Relaxed surfaces of ScRe2O6 (P21/c)

Miller indices refer to the conventional cell with roughly a = 7.5 Å, b = 4.8 Å, c = 5.6 Å, beta = 97.9°. A slab's termination, or an adsorbate's site, needn't be the most stable one. Unless it was free, the lattice is the bulk crystal's, which may come from another functional.

A (11-1) slab (48 O, 16 Re and 8 Sc atoms), relaxed in r2SCAN:
72
Lattice="7.3947 0 0 3.4801 7.9925 0 0 0 28.1929" pbc="T T F"
O 9.682 5.362 7.431
O 1.42 2.892 7.682
O 10.608 7.874 7.709
O 2.429 0.353 8.719
Sc 7.952 1.435 8.729
O 5.994 2.418 8.819
Re 1.883 4.184 8.944
Re 10.062 6.563 8.882
O 8.244 7.313 8.859
O 4.531 5.952 9.033
Re 6.445 6.519 9.048
O 3.706 3.471 9.064
O 7.448 4.784 9.052
Sc 4.171 1.387 9.184
Re 5.523 4.231 9.231
O 1.285 2.765 10.238
O 10.61 7.925 10.328
O 9.682 5.435 10.509
O 6.587 6.649 10.895
O 4.066 1.314 11.128
O 5.627 4.219 11.096
O 1.674 0.655 12.25
Re 10.714 7.898 12.219
O 6.657 1.762 12.3
Sc 8.531 2.728 12.26
O 4.313 6.183 12.341
Re 9.799 5.591 12.418
O 8.797 7.307 12.391
Re 6.96 7.908 12.422
Sc 4.804 2.716 12.549
O 2.977 3.726 12.489
O 7.983 4.809 12.536
Re 6.156 5.541 12.499
O 5.558 4.23 13.744
O 3.995 1.218 13.776
O 6.558 6.792 14.002
O 7.346 0.033 14.19
O 8.346 2.594 14.449
O 2.515 5.607 14.417
Sc 9.101 4.109 15.644
Re 7.748 1.284 15.694
O 5.921 2.016 15.657
O 3.533 3.099 15.704
Re 4.106 1.234 15.775
Re 3.03 6.91 15.771
O 8.587 7.51 15.802
O 2.197 0.642 15.852
Sc 5.373 4.097 15.933
O 7.247 5.063 15.893
O 4.836 6.17 15.943
Re 6.671 6.92 15.974
O 8.277 2.605 17.097
O 2.444 5.511 17.065
O 7.318 0.176 17.298
O 4.222 1.39 17.684
O 6.774 6.892 17.864
O 5.225 4.06 17.955
Re 8.381 2.594 18.962
Sc 9.734 5.438 19.009
Re 7.459 0.306 19.145
O 6.457 2.041 19.141
O 2.803 3.354 19.129
O 1.979 0.873 19.16
Re 4.627 2.641 19.249
Re 3.842 0.262 19.311
O 9.141 7.505 19.334
O 7.91 4.407 19.374
Sc 5.952 5.39 19.464
O 4.081 6.472 19.474
O 5.09 3.933 20.511
O 6.776 6.944 20.484
O 4.222 1.463 20.762

A (001) slab (24 O, 8 Re and 4 Sc atoms), relaxed in r2SCAN:
36
Lattice="4.8147 0 0 0 7.4849 0 0 0 25.1726" pbc="T T F"
O 1.523 4.086 7.306
O 3.512 6.894 7.313
Re 2.344 5.607 7.886
O 3.762 2.613 8.047
Sc 4.626 0.86 8.502
O 1.056 6.522 8.85
Re 2.499 3.46 9.06
O 1.492 1.792 9.28
O 3.541 5.145 9.335
O 3.903 0.154 10.199
O 1.097 4.252 10.283
Re 0.049 5.918 10.528
O 3.393 2.969 10.759
Sc 2.343 1.186 11.198
O 1.343 6.823 11.652
Re 4.757 3.874 11.906
O 3.695 5.544 12.086
O 0.802 2.154 12.173
O 3.209 0.542 13
O 1.287 4.637 13.086
Re 2.35 6.307 13.267
O 3.751 3.357 13.521
Sc 4.75 1.51 13.975
O 0.985 7.212 14.414
Re 2.457 4.262 14.645
O 3.504 5.929 14.89
O 1.496 2.542 14.973
O 1.134 5.036 15.837
O 3.9 0.904 15.892
Re 0.091 6.721 16.113
O 3.463 3.659 16.322
Sc 2.219 1.836 16.67
O 1.354 0.083 17.126
Re 4.752 4.574 17.286
O 1.105 3.287 17.859
O 3.93 6.095 17.867

A (10-1) slab (36 O, 12 Re and 6 Sc atoms), relaxed in r2SCAN:
54
Lattice="4.8147 0 0 0 8.7174 0 0 0 29.0098" pbc="T T F"
O 4.438 4.482 7.25
O 0.659 1.686 7.426
O 0.901 7.011 7.633
Re 0.048 3.07 8.415
Re 0.152 5.673 8.619
Sc 0.216 8.706 8.571
O 3.842 1.655 9.383
O 3.963 7.097 9.444
O 3.766 4.303 9.59
O 1.656 0.141 9.878
O 1.329 2.949 9.871
O 1.403 5.558 10.081
Re 2.539 1.65 10.831
Re 2.435 4.134 11.005
Sc 2.482 7.248 10.984
O 3.525 0.221 11.761
O 3.326 5.602 11.896
O 3.608 2.83 11.994
O 1.191 1.456 12.218
O 0.914 7.399 12.308
O 1.122 4.071 12.486
Re 0.029 0.174 13.218
Sc 0.083 5.762 13.323
Re 0.123 2.65 13.405
O 3.842 7.46 14.148
O 4.039 4.127 14.297
O 3.77 1.351 14.398
O 1.363 8.703 14.611
O 1.632 5.927 14.713
O 1.434 2.594 14.862
Re 2.53 7.404 15.605
Sc 2.49 4.293 15.687
Re 2.436 1.163 15.792
O 3.529 5.983 16.524
O 3.321 2.656 16.702
O 3.598 8.598 16.792
O 1.201 7.224 17.016
O 0.918 4.452 17.114
O 1.118 1.117 17.249
Sc 0.075 2.806 18.026
Re 0.027 5.921 18.004
Re 0.132 8.405 18.178
O 3.81 4.496 18.929
O 4.063 1.196 19.131
O 3.736 7.105 19.139
O 1.358 5.751 19.42
O 1.556 2.957 19.566
O 1.434 8.399 19.626
Sc 2.624 1.349 20.438
Re 2.56 4.381 20.391
Re 2.455 6.985 20.595
O 3.308 3.043 21.377
O 3.066 8.368 21.584
O 2.03 5.572 21.76

A (010) slab (36 O, 12 Re and 6 Sc atoms), relaxed in r2SCAN:
54
Lattice="5.6125 0 0 -1.0273 7.414 0 0 0 29.1781" pbc="T T F"
O 1.349 1.211 7.504
O 3.276 3.114 7.521
O 4.262 5.631 7.498
Re 2.965 4.776 8.544
Sc -0.964 7.304 8.539
Re 1.818 2.566 8.635
O 2.814 6.625 9.304
O 0.117 1.92 9.565
O 1.34 4.239 9.642
O 4.097 4.241 9.919
O 2.923 1.889 9.988
O 0.079 6.541 10.093
Re 4.567 2.566 10.928
Re 0.083 4.796 11.001
Sc 1.816 7.361 10.986
O 4.547 0.851 11.799
O 1.637 5.507 11.994
O 0.485 3.161 12.06
O 3.295 3.162 12.294
O 4.451 5.517 12.357
O 1.738 0.854 12.541
Re 2.888 4.791 13.342
Re 1.748 2.585 13.424
Sc -0.992 7.389 13.394
O 2.891 6.528 14.212
O 0.185 1.871 14.414
O 1.342 4.217 14.485
O 4.148 4.217 14.693
O 2.991 1.871 14.764
O 0.085 6.528 14.967
Re 4.554 2.585 15.754
Re 0.082 4.791 15.836
Sc 1.814 7.389 15.784
O 4.545 0.854 16.637
O 1.645 5.517 16.821
O 0.489 3.162 16.884
O 3.292 3.161 17.118
O 4.443 5.507 17.184
O 1.741 0.851 17.379
Re 1.761 2.566 18.25
Re 2.889 4.796 18.177
Sc -0.99 7.361 18.192
O 2.885 6.541 19.085
O 0.116 1.889 19.191
O 1.291 4.241 19.259
O 4.146 4.239 19.536
O 2.924 1.92 19.613
O 0.008 6.625 19.874
Re 4.624 2.566 20.543
Re 0.159 4.776 20.634
Sc 1.842 7.304 20.64
O 4.155 1.211 21.675
O 0.47 3.114 21.657
O 1.455 5.631 21.68
